Relaxed structures: R-3m YOF(0001) on P63/m Sr3GaN3(0001)

4 cells of YOF(0001) on 1 of Sr3GaN3(0001), with [11-20] along [11-20]; the film is strained by −0.3% and −0.3% in the plane and +0.4% along its normal. The learned potential PET-MAD placed the film on the substrate, for up to three pairs of terminations. DFT then relaxed up to 6 Å on each side of the interface, with the rest of the substrate held and the rest of the film rigid, and the same atoms of each slab alone.

The interface (24 F, 9 Ga, 27 N, 24 O, 27 Sr and 24 Y atoms), relaxed in r2SCAN+rVV10:
135
Lattice="7.5487 0 0 -3.7743 6.5373 0 0 0 56" pbc="T T F"
Ga 3.77 2.177 7.083
N 2.725 0.563 7.247
N 5.687 2.08 7.25
Sr 0.81 2.263 7.232
N 2.894 3.886 7.25
Sr -2.224 4.703 7.234
Sr 1.408 6.108 7.231
Ga -0.002 4.359 9.847
Sr 2.437 0.483 9.882
Sr 5.912 1.869 9.883
N 0.778 2.618 9.857
Sr 2.974 4.186 9.883
N -1.901 4.553 9.857
N 1.117 5.906 9.858
N 2.675 0.616 12.574
N 5.677 2.008 12.574
Ga 3.774 2.179 12.574
Sr 0.797 2.339 12.574
N 2.971 3.913 12.574
Sr -2.147 4.678 12.574
Sr 1.35 6.058 12.574
Sr 2.424 0.479 15.275
Sr 5.922 1.86 15.275
N 0.804 2.625 15.275
Sr 2.977 4.199 15.275
Ga 0 4.358 15.275
N -1.903 4.529 15.275
N 1.099 5.921 15.275
N 2.675 0.616 17.975
N 5.677 2.008 17.975
Ga 3.774 2.179 17.975
Sr 0.797 2.339 17.975
N 2.971 3.913 17.975
Sr -2.147 4.678 17.975
Sr 1.35 6.058 17.975
Sr 2.424 0.479 20.676
Sr 5.922 1.86 20.676
N 0.804 2.625 20.676
Sr 2.977 4.199 20.676
Ga 0 4.358 20.676
N -1.903 4.529 20.676
N 1.099 5.921 20.676
N 2.675 0.616 23.376
N 5.677 2.008 23.376
Ga 3.774 2.179 23.376
Sr 0.797 2.339 23.376
N 2.971 3.913 23.376
Sr -2.147 4.678 23.376
Sr 1.35 6.058 23.376
Sr 2.444 0.485 26.078
Sr 5.908 1.876 26.079
N 0.789 2.623 26.079
Sr 2.973 4.181 26.078
Ga 0 4.36 26.088
N -1.898 4.545 26.079
N 1.11 5.912 26.079
Sr 0.782 2.285 28.729
Sr -2.188 4.723 28.73
Sr 1.409 6.076 28.73
N 2.692 0.606 28.776
N 5.683 2.032 28.777
N 2.952 3.91 28.776
Ga 3.775 2.183 28.892
F 0.13 2.258 31.207
F -1.892 5.311 31.207
F 1.767 5.534 31.208
F 3.776 2.19 31.404
Y 1.918 1.087 32.278
Y 5.66 1.132 32.276
Y 3.75 4.35 32.278
Y 0.001 4.368 32.381
O 0.002 0.011 32.81
O -1.869 3.278 32.895
O 1.881 3.293 32.895
O -0.008 6.534 32.894
O 1.884 1.098 34.556
O 5.666 1.097 34.556
O 0.002 4.369 34.609
O 3.776 4.373 34.556
Y 0.001 0.011 35.112
Y 3.776 0.018 35.144
Y -1.892 3.276 35.144
Y 1.894 3.276 35.144
F 0.001 2.181 36.19
F 3.776 2.19 36.189
F -1.894 5.463 36.19
F 1.897 5.463 36.19
F 0.001 0.011 37.556
F 3.776 0.011 37.556
F -1.886 3.28 37.556
F 1.889 3.28 37.556
Y 0.001 2.191 38.61
Y 3.776 2.191 38.61
Y -1.886 5.459 38.61
Y 1.889 5.459 38.61
O 1.889 1.101 39.171
O 5.663 1.101 39.171
O 0.001 4.37 39.171
O 3.776 4.37 39.171
O 0.001 2.191 40.889
O 3.776 2.191 40.889
O -1.886 5.459 40.889
O 1.889 5.459 40.889
Y 1.889 1.101 41.45
Y 5.663 1.101 41.45
Y 0.001 4.37 41.45
Y 3.776 4.37 41.45
F 0.001 0.011 42.504
F 3.776 0.011 42.504
F -1.886 3.28 42.504
F 1.889 3.28 42.504
F 1.889 1.101 43.859
F 5.663 1.101 43.859
F 0.001 4.37 43.859
F 3.776 4.37 43.859
Y 0.001 0.012 44.924
Y 3.775 0.012 44.924
Y -1.886 3.281 44.924
Y 1.888 3.281 44.924
O 0.002 2.191 45.49
O 3.776 2.191 45.49
O -1.885 5.46 45.49
O 1.889 5.46 45.49
O 0.003 0.011 47.176
O 3.777 0.011 47.176
O -1.884 3.28 47.176
O 1.89 3.28 47.176
Y 0.002 2.19 47.751
Y 3.776 2.19 47.751
Y -1.885 5.459 47.751
Y 1.889 5.459 47.751
F 1.891 1.105 48.82
F 5.665 1.105 48.82
F 0.004 4.373 48.82
F 3.778 4.373 48.82

The strained slab of R-3m YOF(0001) alone (24 F, 24 O and 24 Y atoms), relaxed in r2SCAN+rVV10:
72
Lattice="7.5487 0 0 -3.7743 6.5373 0 0 0 30.72" pbc="T T F"
F 0.003 2.197 6.584
F 3.776 2.197 6.584
F -1.885 5.465 6.584
F 1.889 5.466 6.584
Y 1.889 1.108 7.653
Y 5.663 1.107 7.653
Y 0.002 4.376 7.653
Y 3.776 4.376 7.653
O 0.002 0.018 8.223
O 3.776 0.018 8.223
O -1.885 3.286 8.223
O 1.889 3.287 8.223
O 1.889 1.108 9.909
O 5.663 1.107 9.909
O 0.001 4.376 9.908
O 3.776 4.376 9.909
Y 0.002 0.018 10.476
Y 3.776 0.018 10.476
Y -1.886 3.287 10.476
Y 1.889 3.287 10.476
F 0.001 2.197 11.53
F 3.776 2.197 11.53
F -1.886 5.466 11.53
F 1.888 5.466 11.53
F 0.002 0.017 12.897
F 3.776 0.017 12.897
F -1.885 3.286 12.897
F 1.889 3.286 12.897
Y 0.002 2.196 13.951
Y 3.776 2.196 13.951
Y -1.885 5.465 13.951
Y 1.889 5.465 13.951
O 1.889 1.107 14.512
O 5.663 1.107 14.512
O 0.002 4.376 14.512
O 3.776 4.376 14.512
O 0.002 2.196 16.23
O 3.776 2.196 16.23
O -1.885 5.465 16.23
O 1.889 5.465 16.23
Y 1.889 1.107 16.791
Y 5.663 1.107 16.791
Y 0.002 4.376 16.791
Y 3.776 4.376 16.791
F 0.002 0.017 17.845
F 3.776 0.017 17.845
F -1.885 3.286 17.845
F 1.889 3.286 17.845
F 1.889 1.107 19.201
F 5.663 1.107 19.201
F 0.002 4.376 19.201
F 3.776 4.376 19.201
Y 0.001 0.018 20.265
Y 3.776 0.018 20.265
Y -1.886 3.287 20.265
Y 1.888 3.287 20.265
O 0.002 2.197 20.832
O 3.777 2.197 20.832
O -1.885 5.466 20.832
O 1.89 5.466 20.832
O 0.003 0.018 22.517
O 3.778 0.018 22.517
O -1.884 3.286 22.517
O 1.89 3.286 22.517
Y 0.002 2.196 23.093
Y 3.776 2.196 23.093
Y -1.885 5.465 23.093
Y 1.889 5.465 23.093
F 1.891 1.111 24.161
F 5.666 1.111 24.161
F 0.004 4.379 24.161
F 3.779 4.379 24.161
